Relaxed structures from a DFT study of these cases:
- tetrakis(dimethylamido)hafnium adsorbed on a full inhibitor layer of pyrrole (bound by pyrrole → C4H4N* + ½ H2; 4.0 per nm²) on bare Cu(111)
- the reaction Hf(NMe2)4 → Hf(NMe2)3* + NMe2* (Hf(NMe2)4 = tetrakis(dimethylamido)hafnium) at a full inhibitor layer of pyrrole (bound by pyrrole → C4H4N* + ½ H2; 4.0 per nm²) on bare Cu(111)
- the reaction Hf(NMe2)4 → C8H23HfN4* + H* (by C-H scission; Hf(NMe2)4 = tetrakis(dimethylamido)hafnium) at a full inhibitor layer of pyrrole (bound by pyrrole → C4H4N* + ½ H2; 4.0 per nm²) on bare Cu(111)
- the reaction [C4H4N]* + Hf(NMe2)4 → NMe2* + [C4H4N]Hf(NMe2)3* (Hf(NMe2)4 = tetrakis(dimethylamido)hafnium) at a full inhibitor layer of pyrrole (bound by pyrrole → C4H4N* + ½ H2; 4.0 per nm²) on bare Cu(111)
- tetrakis(dimethylamido)hafnium adsorbed on a full inhibitor layer of pyrrole (bound by pyrrole → C4H4N* + ½ H2; 4.0 per nm²), less one molecule per cell, on bare Cu(111)
- the reaction Hf(NMe2)4 → Hf(NMe2)3* + NMe2* (Hf(NMe2)4 = tetrakis(dimethylamido)hafnium) at a full inhibitor layer of pyrrole (bound by pyrrole → C4H4N* + ½ H2; 4.0 per nm²), less one molecule per cell, on bare Cu(111)
- the reaction [C4H4N]* + Hf(NMe2)4 → NMe2* + [C4H4N]Hf(NMe2)3* (Hf(NMe2)4 = tetrakis(dimethylamido)hafnium) at a full inhibitor layer of pyrrole (bound by pyrrole → C4H4N* + ½ H2; 4.0 per nm²), less one molecule per cell, on bare Cu(111)
- the reaction Hf(NMe2)4 → C8H23HfN4* + H* (by C-H scission; Hf(NMe2)4 = tetrakis(dimethylamido)hafnium) at a full inhibitor layer of pyrrole (bound by pyrrole → C4H4N* + ½ H2; 4.0 per nm²), less one molecule per cell, on bare Cu(111)

They can include metastable forms and reference structures, such as a clean host or a free molecule. Learned potentials proposed many of the starting structures, and made any amorphous part.

A slab (C24Cu108H24N6), relaxed in r2SCAN+rVV10 with the first 54 atoms held:
162
Lattice="13.0813 0 0 -6.5407 11.3288 0 0 0 25" pbc="T T F"
Cu 2.907 0 6
Cu 7.267 0 6
Cu 11.628 0 6
Cu 0.727 1.259 6
Cu 5.087 1.259 6
Cu 9.448 1.259 6
Cu -1.454 2.518 6
Cu 2.907 2.518 6
Cu 7.267 2.518 6
Cu 0.727 3.776 6
Cu 5.087 3.776 6
Cu 9.448 3.776 6
Cu -1.454 5.035 6
Cu 2.907 5.035 6
Cu 7.267 5.035 6
Cu -3.634 6.294 6
Cu 0.727 6.294 6
Cu 5.087 6.294 6
Cu -1.454 7.553 6
Cu 2.907 7.553 6
Cu 7.267 7.553 6
Cu -3.634 8.811 6
Cu 0.727 8.811 6
Cu 5.087 8.811 6
Cu -5.814 10.07 6
Cu -1.453 10.07 6
Cu 2.907 10.07 6
Cu 1.454 0 8.056
Cu 5.814 0 8.056
Cu 10.174 0 8.056
Cu -0.727 1.259 8.056
Cu 3.634 1.259 8.056
Cu 7.994 1.259 8.056
Cu 1.454 2.518 8.056
Cu 5.814 2.518 8.056
Cu 10.174 2.518 8.056
Cu -0.727 3.776 8.056
Cu 3.634 3.776 8.056
Cu 7.994 3.776 8.056
Cu -2.907 5.035 8.056
Cu 1.454 5.035 8.056
Cu 5.814 5.035 8.056
Cu -0.727 6.294 8.056
Cu 3.634 6.294 8.056
Cu 7.994 6.294 8.056
Cu -2.907 7.553 8.056
Cu 1.454 7.553 8.056
Cu 5.814 7.553 8.056
Cu -5.087 8.811 8.056
Cu -0.727 8.811 8.056
Cu 3.634 8.811 8.056
Cu -2.907 10.07 8.056
Cu 1.454 10.07 8.056
Cu 5.814 10.07 8.056
Cu 0.007 0.009 10.083
Cu 2.188 1.248 10.093
Cu 6.529 1.221 10.113
Cu 10.893 1.231 10.1
Cu 0.006 2.518 10.102
Cu 4.339 2.491 10.134
Cu 8.729 2.499 10.135
Cu 6.536 3.749 10.063
Cu 2.173 3.753 10.103
Cu 10.867 3.752 10.092
Cu 0.006 5.024 10.129
Cu 4.353 5.028 10.052
Cu 8.73 5.022 10.14
Cu -2.225 6.277 10.108
Cu 2.142 6.28 10.084
Cu 6.539 6.288 10.076
Cu -0.019 7.521 10.072
Cu 8.698 7.531 10.145
Cu 4.365 7.57 10.107
Cu -2.195 8.807 10.118
Cu 2.169 8.806 10.079
Cu 6.51 8.785 10.148
Cu -4.36 10.035 10.091
Cu -0.009 10.05 10.112
Cu 4.373 10.072 10.143
Cu -2.152 11.325 10.123
Cu 2.169 11.324 10.111
Cu 2.927 5.051 12.049
Cu 11.734 0.067 12.144
Cu 0.775 1.265 12.126
Cu -1.436 2.529 12.074
Cu 7.229 2.501 12.078
Cu 5.072 3.814 12.083
Cu -1.483 5.005 12.073
Cu 7.204 4.995 12.051
Cu 5.045 6.278 12.094
Cu -1.479 7.517 12.071
Cu 2.904 7.518 12.061
Cu 0.709 8.74 12.081
Cu 2.856 10.024 12.101
Cu -5.798 10.065 12.073
Cu -3.62 11.29 12.069
Cu 9.476 1.214 12.177
Cu 5.057 1.319 12.222
Cu 2.916 2.534 12.195
Cu 9.413 3.735 12.233
Cu 0.7 3.792 12.2
Cu 0.711 6.275 12.213
Cu 7.166 7.521 12.185
Cu -3.656 8.814 12.189
Cu -1.471 10.02 12.182
Cu 0.741 11.279 12.158
Cu 9.426 6.269 12.267
Cu 5.023 8.796 12.323
N 2.052 2.592 13.95
N 8.843 7.072 13.993
N 9.402 3.804 14.143
N 0.521 6.853 14.052
N 4.49 9.673 14.137
N 0.267 11.211 14.108
C 3.23 10.232 14.226
C 5.374 10.729 14.228
C 6.307 1.151 14.256
H 2.002 4.717 14.265
H 6.957 6.105 14.3
C -0.802 10.354 14.292
C 9.848 0.31 14.369
H 1.768 0.533 14.439
C 11.23 0.627 14.369
H 6.987 1.99 14.353
H -1.537 6.361 14.416
C 7.506 7.034 14.359
H 2.363 9.612 14.418
H 6.427 10.535 14.379
C 4.926 1.13 14.531
C 1.592 3.755 14.54
H -1.571 3.858 14.515
H 2.526 7.433 14.526
C -3.74 8.239 14.514
H -2.674 8.415 14.501
H -0.62 9.3 14.479
H 11.667 1.583 14.614
H 7.312 3.918 14.58
C -1.972 11.089 14.567
H 9.049 0.974 14.67
C 1.51 1.556 14.676
H 4.304 1.964 14.815
C -0.634 6.817 14.801
C 10.517 3.907 14.94
C 1.499 7.371 14.868
H -2.929 10.687 14.852
C 8.317 3.909 14.981
C 7.194 8.138 15.167
C -4.725 8.9 15.267
C 0.804 3.453 15.645
H 6.238 8.324 15.629
C 0.758 2.052 15.735
H -4.59 9.793 15.861
C -0.391 7.304 16.073
C 0.977 7.659 16.117
C 8.733 4.072 16.288
C 10.148 4.069 16.261
H 0.352 4.176 16.307
H 0.247 1.466 16.484
H -1.112 7.371 16.875
H 1.521 8.057 16.96
H -2.266 4.175 17.103
H 8.097 4.184 17.152

A slab (C32Cu108H48HfN10), relaxed in r2SCAN+rVV10 with the first 54 atoms held:
199
Lattice="13.0813 0 0 -6.5407 11.3288 0 0 0 30" pbc="T T F"
Cu 2.907 0 6
Cu 7.267 0 6
Cu 11.628 0 6
Cu 0.727 1.259 6
Cu 5.087 1.259 6
Cu 9.448 1.259 6
Cu -1.454 2.518 6
Cu 2.907 2.518 6
Cu 7.267 2.518 6
Cu 0.727 3.776 6
Cu 5.087 3.776 6
Cu 9.448 3.776 6
Cu -1.454 5.035 6
Cu 2.907 5.035 6
Cu 7.267 5.035 6
Cu -3.634 6.294 6
Cu 0.727 6.294 6
Cu 5.087 6.294 6
Cu -1.454 7.553 6
Cu 2.907 7.553 6
Cu 7.267 7.553 6
Cu -3.634 8.811 6
Cu 0.727 8.811 6
Cu 5.087 8.811 6
Cu -5.814 10.07 6
Cu -1.453 10.07 6
Cu 2.907 10.07 6
Cu 1.454 0 8.056
Cu 5.814 0 8.056
Cu 10.174 0 8.056
Cu -0.727 1.259 8.056
Cu 3.634 1.259 8.056
Cu 7.994 1.259 8.056
Cu 1.454 2.518 8.056
Cu 5.814 2.518 8.056
Cu 10.174 2.518 8.056
Cu -0.727 3.776 8.056
Cu 3.634 3.776 8.056
Cu 7.994 3.776 8.056
Cu -2.907 5.035 8.056
Cu 1.454 5.035 8.056
Cu 5.814 5.035 8.056
Cu -0.727 6.294 8.056
Cu 3.634 6.294 8.056
Cu 7.994 6.294 8.056
Cu -2.907 7.553 8.056
Cu 1.454 7.553 8.056
Cu 5.814 7.553 8.056
Cu -5.087 8.811 8.056
Cu -0.727 8.811 8.056
Cu 3.634 8.811 8.056
Cu -2.907 10.07 8.056
Cu 1.454 10.07 8.056
Cu 5.814 10.07 8.056
Cu 8.717 0.018 10.101
Cu 13.064 0.008 10.114
Cu 2.152 1.242 10.091
Cu 10.876 1.227 10.124
Cu 6.532 1.254 10.094
Cu -0.003 2.493 10.105
Cu 4.355 2.501 10.109
Cu 2.186 3.776 10.119
Cu 6.508 3.752 10.117
Cu 10.883 3.758 10.083
Cu 0.008 5.036 10.094
Cu 4.344 5.01 10.107
Cu 8.746 5.029 10.133
Cu 2.18 6.246 10.139
Cu -2.202 6.288 10.102
Cu 6.545 6.27 10.063
Cu 0.021 7.513 10.128
Cu 8.73 7.527 10.081
Cu 4.357 7.559 10.086
Cu -2.168 8.808 10.113
Cu 2.155 8.81 10.081
Cu 6.511 8.804 10.082
Cu -4.367 10.045 10.076
Cu -0.028 10.056 10.125
Cu 4.348 10.055 10.095
Cu -2.178 11.305 10.1
Cu 8.713 2.524 10.154
Cu 5.111 6.319 12.037
Cu 7.253 7.546 12.042
Cu 2.899 7.574 12.042
Cu 7.253 0.01 12.099
Cu 5.071 1.218 12.126
Cu 2.873 2.454 12.079
Cu 11.607 2.503 12.075
Cu 0.714 3.759 12.09
Cu -1.443 5.017 12.055
Cu 7.259 5.013 12.07
Cu -1.436 7.524 12.088
Cu -3.647 8.801 12.098
Cu -5.793 10.04 12.06
Cu 2.842 10.085 12.084
Cu -3.643 11.299 12.072
Cu 0.688 1.229 12.236
Cu 9.425 1.256 12.233
Cu 7.209 2.501 12.161
Cu 5.086 3.731 12.224
Cu 9.451 3.803 12.217
Cu -3.635 6.314 12.234
Cu 0.706 8.817 12.154
Cu 5.076 8.794 12.191
Cu 5.063 11.275 12.153
Cu 2.952 5.042 12.297
Cu 0.745 6.263 12.265
Cu -1.467 10.054 12.274
N 4.169 4.435 13.802
H 5.436 6.147 14.032
N 4.917 9.524 13.975
N 0.901 1.232 14.143
N -3.8 6.822 14.097
H 2.89 2.773 14.191
N 1.162 6.159 14.154
H 7.22 7.439 14.207
H 2.772 9.609 14.175
C 10.068 2.111 14.308
H 2.826 7.51 14.285
H 11.019 1.603 14.413
C 9.829 3.53 14.373
H -2.684 9.438 14.369
C -1.704 9.904 14.411
H -4.254 10.952 14.382
C 8.819 1.515 14.532
H 10.566 4.309 14.498
C 4.921 5.377 14.633
H 6.951 9.646 14.604
C 3.734 9.888 14.598
H 8.616 0.469 14.668
H 4.343 0.745 14.735
H -0.32 2.882 14.696
C 3.479 3.534 14.721
C 8.464 3.676 14.67
C 8.189 7.415 14.696
C 1.815 0.483 14.842
N 7.85 2.46 14.795
H -0.393 4.884 14.848
H -1.817 6.461 14.794
C 2.051 6.972 14.819
H -0.335 8.149 14.807
C -0.509 9.214 14.811
C -1.482 11.262 14.757
H 7.938 4.6 14.868
C 5.921 9.838 14.854
C 0.406 2.156 15.023
C -2.799 6.841 15.029
C 0.375 5.587 15.122
H 5.685 4.844 15.214
N 6.272 0.082 15.335
H 4.255 5.905 15.324
H 4.201 3.009 15.362
H 2.788 4.087 15.369
C 0.319 10.168 15.363
H 1.284 10.015 15.824
C 3.997 10.413 15.849
C 8.499 7.804 15.99
C 5.398 10.383 16.012
C 1.903 0.927 16.15
C 1.826 6.93 16.18
C -3.241 7.423 16.205
C 0.993 2.003 16.266
C 0.744 6.036 16.375
H 3.266 10.779 16.553
H 7.825 8.278 16.688
Hf 6.833 1.719 16.806
H 2.532 0.512 16.922
H 9.625 2.961 16.887
H 2.385 7.466 16.933
H 5.97 10.731 16.858
H -1.784 10.349 17.008
H 0.795 2.602 17.142
H 6.736 5.608 17.083
H -2.653 7.567 17.1
H 8.076 4.486 17.306
H 4.395 4.753 17.344
H 0.297 5.743 17.314
H 10.653 1.607 17.359
N 6.162 3.579 17.356
C 9.763 2.186 17.644
C 7.051 4.698 17.616
H 4.154 3.035 17.696
N 8.59 1.335 17.759
C 4.83 3.88 17.848
C -1.662 10.727 18.02
N 5.615 0.642 18.054
H -2.665 10.848 18.458
H 9.984 2.692 18.596
H -1.156 9.949 18.613
H 7.074 4.946 18.689
H 3.167 11.126 18.682
C 8.778 0.366 18.825
H 4.853 4.108 18.924
H 1.407 10.989 18.855
C 5.612 1.156 19.42
H 6.221 2.058 19.509
H 8.853 0.855 19.808
H 4.593 1.403 19.751
H 6.014 0.411 20.122

A slab (C32Cu108H48HfN10), relaxed in r2SCAN+rVV10 with the first 54 atoms held:
199
Lattice="13.0813 0 0 -6.5407 11.3288 0 0 0 30" pbc="T T F"
Cu 2.907 0 6
Cu 7.267 0 6
Cu 11.628 0 6
Cu 0.727 1.259 6
Cu 5.087 1.259 6
Cu 9.448 1.259 6
Cu -1.454 2.518 6
Cu 2.907 2.518 6
Cu 7.267 2.518 6
Cu 0.727 3.776 6
Cu 5.087 3.776 6
Cu 9.448 3.776 6
Cu -1.454 5.035 6
Cu 2.907 5.035 6
Cu 7.267 5.035 6
Cu -3.634 6.294 6
Cu 0.727 6.294 6
Cu 5.087 6.294 6
Cu -1.454 7.553 6
Cu 2.907 7.553 6
Cu 7.267 7.553 6
Cu -3.634 8.811 6
Cu 0.727 8.811 6
Cu 5.087 8.811 6
Cu -5.814 10.07 6
Cu -1.453 10.07 6
Cu 2.907 10.07 6
Cu 1.454 0 8.056
Cu 5.814 0 8.056
Cu 10.174 0 8.056
Cu -0.727 1.259 8.056
Cu 3.634 1.259 8.056
Cu 7.994 1.259 8.056
Cu 1.454 2.518 8.056
Cu 5.814 2.518 8.056
Cu 10.174 2.518 8.056
Cu -0.727 3.776 8.056
Cu 3.634 3.776 8.056
Cu 7.994 3.776 8.056
Cu -2.907 5.035 8.056
Cu 1.454 5.035 8.056
Cu 5.814 5.035 8.056
Cu -0.727 6.294 8.056
Cu 3.634 6.294 8.056
Cu 7.994 6.294 8.056
Cu -2.907 7.553 8.056
Cu 1.454 7.553 8.056
Cu 5.814 7.553 8.056
Cu -5.087 8.811 8.056
Cu -0.727 8.811 8.056
Cu 3.634 8.811 8.056
Cu -2.907 10.07 8.056
Cu 1.454 10.07 8.056
Cu 5.814 10.07 8.056
Cu 0.001 0.025 10.066
Cu 2.156 1.238 10.083
Cu 6.546 1.228 10.07
Cu 10.87 1.253 10.076
Cu 4.358 2.501 10.086
Cu 8.715 2.495 10.121
Cu 6.509 3.748 10.092
Cu 2.17 3.77 10.136
Cu 10.876 3.758 10.071
Cu -0.001 5.014 10.081
Cu 4.352 5.007 10.092
Cu 8.723 5.007 10.093
Cu 2.178 6.233 10.127
Cu -2.203 6.304 10.057
Cu 6.554 6.287 10.084
Cu 0.031 7.525 10.12
Cu 4.344 7.549 10.075
Cu 8.702 7.544 10.091
Cu -2.209 8.818 10.117
Cu 2.156 8.819 10.134
Cu 6.503 8.787 10.112
Cu -4.366 10.04 10.082
Cu -0.019 10.035 10.134
Cu 4.345 10.046 10.088
Cu -2.175 11.297 10.093
Cu 0.023 2.52 10.168
Cu 2.207 11.302 10.157
Cu 11.632 0.035 12.011
Cu -1.524 5.046 12
Cu 5.112 6.325 12.037
Cu -1.465 7.531 12.026
Cu 2.88 7.481 12.047
Cu 7.225 10.098 12.014
Cu 5.096 1.206 12.079
Cu 2.892 2.438 12.052
Cu 7.217 2.481 12.093
Cu 11.587 2.529 12.064
Cu 7.251 5.007 12.065
Cu 9.413 6.263 12.107
Cu -3.632 11.299 12.061
Cu 0.744 11.325 12.105
Cu 9.435 1.244 12.242
Cu 5.129 3.726 12.193
Cu 0.732 3.812 12.249
Cu 9.389 3.767 12.189
Cu 0.719 6.254 12.189
Cu 7.217 7.533 12.178
Cu -3.707 8.8 12.174
Cu 0.718 8.795 12.25
Cu 5.055 8.819 12.193
Cu -1.472 10.054 12.233
Cu 0.704 1.268 12.272
Cu 3.021 4.979 12.251
Cu 2.923 10.042 12.262
N 4.158 4.257 13.818
N 0.538 5.093 13.921
N -4.377 8.026 13.91
N 4.066 9.462 13.906
H -1.539 4.628 14.024
H 3.098 2.407 14.06
N 0.969 1.08 14.18
H 5.332 6.002 14.19
H -2.273 8.708 14.25
H -4.369 10.63 14.193
H 11.139 2.138 14.298
C 10.066 2.306 14.279
H -2.742 6.702 14.342
H 6.874 9.071 14.344
C -1.362 9.282 14.283
H 5.281 11.208 14.306
C 9.398 3.573 14.403
H 2.999 7.659 14.37
H 9.827 4.554 14.469
C -0.695 5.053 14.549
H 0.246 7.707 14.495
C 7.484 8.2 14.536
C -0.03 8.753 14.464
C 9.1 1.339 14.608
C 3.659 3.156 14.641
H 2.46 5.627 14.643
C -3.774 6.959 14.551
C 4.84 5.178 14.723
C 3.645 8.442 14.746
C 4.799 10.326 14.711
C 1.772 0.129 14.768
H 9.271 0.292 14.796
C 8.105 3.279 14.842
C -1.315 10.605 14.756
C 1.421 5.519 14.891
H -2.142 11.291 14.887
N 7.928 1.947 14.998
H -0.037 2.788 14.988
H 4.495 2.634 15.129
H 7.326 3.981 15.092
C 0.7 9.787 15.051
C 0.559 1.912 15.189
N -0.074 10.892 15.229
H 5.603 4.651 15.308
H 2.972 3.509 15.418
H 1.723 9.756 15.398
H 4.153 5.627 15.455
C 8.505 6.507 15.593
C 7.345 7.291 15.581
C -0.596 5.434 15.869
C 4.087 8.659 16.03
C 4.83 9.867 16.006
C 1.868 0.349 16.131
C 0.77 5.736 16.086
H 8.755 5.726 16.295
H 6.511 7.252 16.264
C 1.084 1.494 16.401
H -1.4 5.474 16.588
H 5.357 10.337 16.823
H -4.128 11.068 16.837
Hf 6.915 1.053 16.862
H 3.887 8.032 16.886
H -1.109 9.313 16.884
H 9.592 2.567 16.989
H 1.223 6.076 17.005
H 10.726 1.254 17.307
H 0.923 1.968 17.357
H 4.211 3.872 17.4
H 6.484 4.895 17.448
H 4.059 2.113 17.495
N 6.047 2.818 17.451
C 9.817 1.748 17.677
H 7.881 3.833 17.687
N 8.71 0.813 17.782
C 4.655 2.964 17.833
C 6.818 3.954 17.915
C -1.262 9.728 17.878
N -0.722 11.063 17.994
H -2.341 9.704 18.094
H 3.405 10.557 18.422
H -0.784 9.047 18.601
H 10.055 2.191 18.656
C 2.493 11.087 18.727
H 1.682 10.36 18.784
H 4.548 3.042 18.926
H 6.727 4.086 19.004
C 5.652 0.203 19.363
H 6.102 1.191 19.505
H 4.59 0.278 19.639
H 9.21 0.162 19.735
H -0.41 10.846 20.078

A slab (C24Cu108H24N6), relaxed in r2SCAN+rVV10 with the first 54 atoms held:
162
Lattice="13.0813 0 0 -6.5407 11.3288 0 0 0 25" pbc="T T F"
Cu 2.907 0 6
Cu 7.267 0 6
Cu 11.628 0 6
Cu 0.727 1.259 6
Cu 5.087 1.259 6
Cu 9.448 1.259 6
Cu -1.454 2.518 6
Cu 2.907 2.518 6
Cu 7.267 2.518 6
Cu 0.727 3.776 6
Cu 5.087 3.776 6
Cu 9.448 3.776 6
Cu -1.454 5.035 6
Cu 2.907 5.035 6
Cu 7.267 5.035 6
Cu -3.634 6.294 6
Cu 0.727 6.294 6
Cu 5.087 6.294 6
Cu -1.454 7.553 6
Cu 2.907 7.553 6
Cu 7.267 7.553 6
Cu -3.634 8.811 6
Cu 0.727 8.811 6
Cu 5.087 8.811 6
Cu -5.814 10.07 6
Cu -1.453 10.07 6
Cu 2.907 10.07 6
Cu 1.454 0 8.056
Cu 5.814 0 8.056
Cu 10.174 0 8.056
Cu -0.727 1.259 8.056
Cu 3.634 1.259 8.056
Cu 7.994 1.259 8.056
Cu 1.454 2.518 8.056
Cu 5.814 2.518 8.056
Cu 10.174 2.518 8.056
Cu -0.727 3.776 8.056
Cu 3.634 3.776 8.056
Cu 7.994 3.776 8.056
Cu -2.907 5.035 8.056
Cu 1.454 5.035 8.056
Cu 5.814 5.035 8.056
Cu -0.727 6.294 8.056
Cu 3.634 6.294 8.056
Cu 7.994 6.294 8.056
Cu -2.907 7.553 8.056
Cu 1.454 7.553 8.056
Cu 5.814 7.553 8.056
Cu -5.087 8.811 8.056
Cu -0.727 8.811 8.056
Cu 3.634 8.811 8.056
Cu -2.907 10.07 8.056
Cu 1.454 10.07 8.056
Cu 5.814 10.07 8.056
Cu 0.007 0.027 10.059
Cu 2.169 1.233 10.129
Cu 6.555 1.223 10.129
Cu 10.872 1.264 10.072
Cu 4.35 2.486 10.079
Cu 6.542 3.725 10.104
Cu 2.156 3.751 10.1
Cu 10.866 3.766 10.083
Cu -0.002 5.017 10.085
Cu 4.369 5.017 10.055
Cu 8.718 5.023 10.11
Cu -2.197 6.314 10.07
Cu 2.158 6.267 10.072
Cu 6.557 6.28 10.104
Cu 0.013 7.528 10.119
Cu 4.37 7.544 10.08
Cu 8.695 7.558 10.11
Cu -2.209 8.816 10.141
Cu 2.169 8.817 10.106
Cu 6.515 8.786 10.102
Cu -0.031 10.047 10.137
Cu -4.346 10.06 10.123
Cu 4.353 10.054 10.079
Cu -2.205 11.304 10.122
Cu 0.012 2.524 10.163
Cu 8.709 2.519 10.16
Cu 2.182 11.298 10.158
Cu 11.643 0.045 12.002
Cu -1.49 5.063 12.016
Cu 2.912 7.465 12.026
Cu 7.212 10.086 11.997
Cu 5.036 1.252 12.092
Cu 2.912 2.534 12.113
Cu 11.593 2.563 12.098
Cu 5.067 3.746 12.099
Cu 2.97 4.999 12.05
Cu 7.24 4.997 12.105
Cu 5.08 6.239 12.096
Cu -3.637 6.31 12.108
Cu -1.449 7.549 12.097
Cu 9.487 1.246 12.163
Cu 0.667 1.295 12.234
Cu 7.207 2.449 12.217
Cu 9.459 3.863 12.234
Cu 0.74 6.257 12.188
Cu 7.176 7.498 12.199
Cu 0.758 8.733 12.154
Cu -3.71 8.787 12.219
Cu 5.069 8.791 12.171
Cu 2.982 10.008 12.212
Cu -1.562 10.069 12.203
Cu 0.767 11.256 12.179
Cu 2.851 0.031 12.252
Cu 0.735 3.821 12.257
N 0.782 5.24 13.929
N 4.163 9.461 13.888
N -4.341 8.13 14.001
N 1.134 1.105 14.115
N 7.81 2.337 14.139
N 0.498 10.667 14.083
H 11.67 0.041 14.199
H 6.762 8.967 14.2
H -4.56 10.461 14.229
C -0.849 10.874 14.236
H 5.308 0.555 14.33
C 8.981 1.605 14.287
C 8.168 3.649 14.283
H -1.317 5.082 14.252
C 0.7 9.311 14.261
C 2.151 0.189 14.414
H 7.416 4.427 14.37
H 2.864 5.375 14.439
H 3.372 7.541 14.442
C 7.391 8.096 14.356
H 8.925 0.539 14.451
C 10.069 2.46 14.542
C 9.554 3.776 14.52
C -0.515 8.661 14.539
H 1.695 8.937 14.463
C -1.518 9.661 14.506
C -0.35 5.183 14.721
H -2.671 6.993 14.661
C -3.734 7.162 14.75
C 4.749 10.461 14.654
H 11.075 2.168 14.812
H 10.053 4.674 14.831
C 1.845 5.368 14.807
C 3.846 8.45 14.785
H -2.55 9.535 14.788
C 1.315 2.163 14.937
H 0.661 3.019 14.881
H -0.612 7.631 14.854
C 7.194 7.139 15.363
C 2.908 0.693 15.49
C 8.436 6.559 15.616
C 2.389 1.945 15.805
H 6.26 6.955 15.868
H 3.695 0.174 16.014
C 4.781 10.102 15.98
C -0.019 5.28 16.054
C 1.392 5.405 16.106
C 4.196 8.813 16.064
H 8.656 5.797 16.347
H 2.724 2.619 16.578
H 5.185 10.692 16.788
H -0.703 5.26 16.89
H 2.004 5.49 16.992
H 4.049 8.222 16.956
